Relaxed point defects in TaWNC (Pmm2)

Each is one defect in a periodic cell, named by the atoms that it adds and removes. Nearby atoms may have rearranged, and its site needn't be the most stable one. Unless it was free, the lattice is the bulk crystal's, which may come from another functional.

Cu in place of one Ta atom (C24CuN24Ta23W24), relaxed in r2SCAN:
96
Lattice="-8.7912 -5.7162 0 17.5825 0 0 8.7912 11.4324 10.1298" pbc="T T T"
N -2.911 -1.412 1.656
N 2.911 -1.412 1.656
N 5.857 -1.424 1.669
N 8.791 -1.441 1.66
N 11.725 -1.424 1.669
N 2.911 1.412 1.656
N 5.857 1.424 1.669
N 8.791 1.441 1.66
N 11.725 1.424 1.669
N 14.671 1.412 1.656
N 0 -1.481 1.784
N 17.582 1.481 1.784
Ta 4.385 0 2.542
Ta 7.326 0 2.544
Ta 10.257 0 2.544
Ta 13.198 0 2.542
Ta 4.396 2.858 2.547
Ta 13.187 2.858 2.547
Ta -1.432 0 2.559
Ta 1.432 0 2.559
Ta 7.33 2.858 2.557
Ta 10.253 2.858 2.557
Ta 16.121 2.858 2.557
Ta 19.044 2.858 2.557
C -1.467 1.426 4.262
C 1.467 1.426 4.262
C 4.391 1.428 4.255
C 7.327 1.427 4.261
C 10.256 1.427 4.261
C 13.192 1.428 4.255
C 4.4 4.289 4.255
C 7.324 4.29 4.262
C 10.258 4.29 4.262
C 13.182 4.289 4.255
C 16.118 4.289 4.261
C 19.047 4.289 4.261
W 0 2.857 5.101
W 2.931 2.858 5.092
W 5.86 2.858 5.092
W 8.791 2.859 5.101
W 11.723 2.858 5.092
W 14.651 2.858 5.092
W 5.864 5.716 5.092
W 8.791 5.716 5.097
W 11.719 5.716 5.092
W 14.65 5.716 5.093
W 17.582 5.716 5.099
W 20.515 5.716 5.093
C 2.933 4.292 6.768
C 5.863 4.289 6.777
C 8.791 4.288 6.784
C 11.72 4.289 6.777
C 14.649 4.292 6.768
C 17.582 4.294 6.787
C 5.863 7.143 6.777
C 8.791 7.144 6.784
C 11.72 7.143 6.777
C 14.649 7.141 6.768
C 17.582 7.139 6.787
C 20.515 7.141 6.768
W -1.474 2.863 7.596
W 1.474 2.863 7.596
W 4.396 2.858 7.589
W 13.187 2.858 7.589
W 4.397 5.716 7.595
W 7.33 5.716 7.598
W 10.252 5.716 7.598
W 13.185 5.716 7.595
W 16.119 5.716 7.604
W 19.046 5.716 7.604
W 16.108 8.57 7.596
W 19.057 8.57 7.596
N 16.056 7.193 9.233
N 19.109 7.193 9.233
N 10.318 9.956 9.233
N 24.847 9.956 9.233
N 4.396 7.137 9.28
N 13.186 7.137 9.28
N 7.337 7.158 9.285
N 10.246 7.158 9.285
N 13.188 10.012 9.28
N 16.128 9.99 9.285
N 19.037 9.99 9.285
N 21.977 10.012 9.28
Ta 2.915 5.716 10.085
Ta 5.864 5.716 10.119
Ta 8.791 5.716 10.122
Ta 11.718 5.716 10.119
Ta 14.667 5.716 10.085
Cu 17.582 5.716 10.088
Ta 17.582 8.493 10.125
Ta 5.859 8.574 10.114
Ta 11.723 8.574 10.114
Ta 14.65 8.574 10.114
Ta 20.515 8.574 10.114
Ta 8.791 8.655 10.125

Cu in place of one W atom (C24CuN24Ta24W23), relaxed in r2SCAN:
96
Lattice="-8.7912 -5.7162 0 17.5825 0 0 8.7912 11.4324 10.1298" pbc="T T T"
Ta 0.006 -2.854 0.005
Ta 2.925 -2.854 0.005
Ta 8.797 -2.862 0.005
Ta 11.716 -2.862 0.005
N -2.935 -1.427 1.668
N -0.001 -1.426 1.676
N 2.931 -1.426 1.676
N 5.866 -1.427 1.668
N 8.789 -1.423 1.672
N 11.724 -1.423 1.672
N 2.931 1.426 1.676
N 5.866 1.427 1.668
N 8.789 1.423 1.672
N 11.724 1.423 1.672
N 14.647 1.427 1.668
N 17.582 1.426 1.676
Ta -1.47 0 2.549
Ta 4.4 0 2.549
Ta 7.334 0 2.544
Ta 10.256 0 2.545
Ta 13.179 0 2.544
Ta 1.465 0 2.555
Ta 4.395 2.859 2.55
Ta 7.327 2.857 2.55
Ta 10.256 2.857 2.555
Ta 13.186 2.857 2.55
Ta 16.118 2.859 2.55
Ta 19.048 2.859 2.555
C -1.467 1.425 4.254
C 1.465 1.424 4.268
C 4.398 1.425 4.254
C 7.332 1.426 4.26
C 10.256 1.417 4.262
C 13.181 1.426 4.26
C 4.39 4.29 4.26
C 7.324 4.291 4.254
C 10.256 4.293 4.268
C 13.189 4.291 4.254
C 16.123 4.29 4.26
C 19.048 4.299 4.262
W -0.002 2.856 5.097
W 2.932 2.856 5.097
W 5.861 2.858 5.09
W 8.789 2.86 5.097
W 11.723 2.86 5.097
W 14.652 2.858 5.09
W 5.859 5.716 5.091
W 8.782 5.716 5.101
W 11.731 5.716 5.101
W 14.654 5.716 5.091
W 17.588 5.716 5.098
W 20.507 5.716 5.098
C 8.716 4.244 6.745
C 11.797 4.244 6.745
C 8.716 7.189 6.745
C 11.797 7.189 6.745
C 2.919 4.276 6.787
C 5.852 4.291 6.775
C 14.661 4.291 6.775
C 17.594 4.276 6.787
C 5.852 7.141 6.775
C 14.661 7.141 6.775
C 17.594 7.156 6.787
C 20.502 7.156 6.787
Cu 10.256 5.716 7.405
W -1.467 2.859 7.59
W 4.398 2.859 7.59
W 7.324 2.858 7.59
W 10.256 2.918 7.61
W 13.189 2.858 7.59
W 4.397 5.716 7.598
W 7.34 5.716 7.576
W 13.173 5.716 7.576
W 16.116 5.716 7.598
W 19.048 5.716 7.599
W 10.256 8.515 7.61
N 4.397 7.138 9.28
N 7.332 7.141 9.271
N 13.18 7.141 9.271
N 16.116 7.138 9.28
N 19.048 7.145 9.279
N 10.256 10.003 9.279
N 13.188 10.01 9.28
N 16.124 10.008 9.271
N 21.972 10.008 9.271
N 24.907 10.01 9.28
N 10.256 7.229 9.383
N 19.048 9.92 9.383
Ta 2.933 5.716 10.121
Ta 5.873 5.716 10.115
Ta 8.827 5.716 10.083
Ta 11.686 5.716 10.083
Ta 14.639 5.716 10.115
Ta 17.58 5.716 10.121
Ta 5.861 8.574 10.121
Ta 14.652 8.574 10.121

Cu in place of one C atom (C23CuN24Ta24W24), relaxed in r2SCAN:
96
Lattice="-8.7912 -5.7162 0 17.5825 0 0 8.7912 11.4324 10.1298" pbc="T T T"
N -2.932 -1.428 1.673
N 0 -1.436 1.662
N 2.932 -1.428 1.673
N 5.859 -1.43 1.673
N 8.791 -1.422 1.662
N 11.724 -1.43 1.673
N 2.93 1.429 1.675
N 5.858 1.429 1.672
N 8.791 1.429 1.652
N 11.724 1.429 1.672
N 14.652 1.429 1.675
N 17.582 1.429 1.671
Ta -1.467 0.001 2.546
Ta 1.467 0.001 2.546
Ta 4.394 0 2.549
Ta 7.326 0.002 2.537
Ta 10.257 0.002 2.537
Ta 13.188 0 2.549
Ta 4.394 2.859 2.549
Ta 7.326 2.856 2.537
Ta 10.257 2.856 2.537
Ta 13.188 2.859 2.549
Ta 16.115 2.858 2.546
Ta 19.05 2.858 2.546
C 7.323 1.429 4.249
C 10.259 1.429 4.249
C 7.32 4.272 4.246
C 10.262 4.272 4.246
C 16.111 4.302 4.246
C 19.053 4.302 4.246
C -1.452 1.429 4.266
C 1.452 1.429 4.266
C 4.394 1.429 4.259
C 13.188 1.429 4.259
C 4.396 4.287 4.257
C 13.187 4.287 4.257
W 8.791 2.845 5.091
W 2.931 2.858 5.096
W 5.86 2.851 5.083
W 11.722 2.851 5.083
W 14.651 2.858 5.096
W 17.582 2.937 5.055
W 8.791 5.637 5.055
W 5.86 5.716 5.096
W 11.723 5.716 5.096
W 14.651 5.724 5.083
W 17.582 5.729 5.091
W 20.514 5.724 5.083
C 2.958 4.313 6.766
C 5.834 4.261 6.766
C 8.791 4.262 6.778
C 11.749 4.261 6.766
C 14.625 4.313 6.766
C 17.582 4.312 6.778
C 5.843 7.145 6.786
C 11.74 7.145 6.786
C 14.657 7.145 6.772
C 17.582 7.145 6.771
C 20.508 7.145 6.772
Cu 8.791 7.145 6.874
W -1.568 2.941 7.613
W 1.568 2.941 7.613
W 7.223 5.633 7.613
W 10.359 5.633 7.613
W 4.379 5.722 7.595
W 13.203 5.722 7.595
W 16.12 5.729 7.593
W 19.045 5.729 7.593
W 13.203 8.569 7.595
W 16.12 8.561 7.593
W 19.045 8.561 7.593
W 21.962 8.569 7.595
N 4.386 7.145 9.283
N 7.291 7.145 9.271
N 10.291 7.145 9.271
N 13.196 7.145 9.283
N 16.118 7.145 9.279
N 19.046 7.145 9.279
N 10.264 10.03 9.293
N 13.187 10.003 9.283
N 16.11 9.977 9.293
N 19.055 9.977 9.293
N 21.978 10.003 9.283
N 24.901 10.03 9.293
Ta 2.93 5.718 10.125
Ta 5.852 5.715 10.126
Ta 8.791 5.717 10.091
Ta 11.73 5.715 10.126
Ta 14.653 5.718 10.125
Ta 17.582 5.719 10.123
Ta 5.852 8.575 10.126
Ta 8.791 8.574 10.091
Ta 11.73 8.575 10.126
Ta 14.653 8.572 10.125
Ta 17.582 8.571 10.123
Ta 20.512 8.572 10.125

Cu in place of one N atom (C24CuN23Ta24W24), relaxed in r2SCAN:
96
Lattice="-8.7912 -5.7162 0 17.5825 0 0 8.7912 11.4324 10.1298" pbc="T T T"
Ta -0.007 -2.811 0.038
Ta 8.784 -0.044 0.038
Ta 2.978 -2.8 0.082
Ta 11.77 -0.055 0.082
N 11.734 -1.452 1.707
N -2.924 -1.431 1.675
N -0.002 -1.415 1.69
N 2.943 -1.403 1.707
N 5.867 -1.424 1.675
N 8.79 -1.441 1.69
N 2.938 1.43 1.676
N 5.862 1.431 1.673
N 8.782 1.43 1.699
N 11.758 1.431 1.724
N 14.666 1.431 1.677
N 17.584 1.43 1.672
Ta -1.461 0.002 2.55
Ta 1.468 0.006 2.551
Ta 4.402 0.005 2.554
Ta 7.323 0.003 2.563
Ta 10.263 0.002 2.565
Ta 13.207 0.001 2.577
Ta 4.402 2.856 2.554
Ta 7.323 2.858 2.562
Ta 10.263 2.859 2.565
Ta 13.207 2.86 2.577
Ta 16.121 2.859 2.55
Ta 19.05 2.855 2.551
C 1.467 1.431 4.245
C -1.469 1.431 4.254
C 4.399 1.431 4.261
C 7.317 1.431 4.264
C 10.259 1.431 4.27
C 13.199 1.431 4.272
C 4.403 4.287 4.265
C 7.319 4.285 4.258
C 10.256 4.283 4.256
C 13.194 4.29 4.265
C 16.11 4.292 4.258
C 19.048 4.294 4.256
W 2.937 2.861 5.077
W 5.858 2.858 5.099
W 8.785 2.854 5.089
W 11.727 2.856 5.094
W 14.654 2.861 5.099
W 17.57 2.863 5.067
W 5.863 5.716 5.099
W 8.779 5.714 5.067
W 11.729 5.716 5.077
W 14.65 5.719 5.099
W 17.576 5.723 5.089
W 20.518 5.721 5.094
C 8.79 7.147 6.732
C 11.699 7.147 6.75
C 8.759 4.249 6.752
C 2.95 4.324 6.76
C 5.856 4.285 6.783
C 11.742 4.254 6.76
C 14.647 4.293 6.783
C 17.55 4.328 6.752
C 5.869 7.147 6.779
C 14.635 7.147 6.782
C 17.574 7.147 6.773
C 20.518 7.147 6.775
W 1.441 2.941 7.453
W 10.232 5.637 7.452
W -1.455 2.863 7.59
W 13.194 2.855 7.594
W 4.403 5.722 7.594
W 7.336 5.715 7.59
W 13.166 5.715 7.602
W 16.106 5.725 7.593
W 19.046 5.73 7.592
W 13.166 8.578 7.602
W 16.107 8.569 7.593
W 19.046 8.563 7.592
Cu 10.339 7.146 9.149
N 4.409 7.147 9.276
N 7.345 7.147 9.287
N 13.181 7.147 9.305
N 16.11 7.147 9.276
N 19.049 7.147 9.277
N 13.198 10.029 9.273
N 16.116 9.988 9.272
N 19.05 9.954 9.279
N 21.989 9.981 9.273
N 24.907 10.022 9.272
N 10.259 10.055 9.279
Ta 2.933 5.729 10.122
Ta 5.867 5.72 10.119
Ta 14.658 5.718 10.122
Ta 17.588 5.726 10.119
Ta 5.867 8.573 10.119
Ta 14.658 8.575 10.122
Ta 17.588 8.567 10.119
Ta 20.516 8.565 10.122
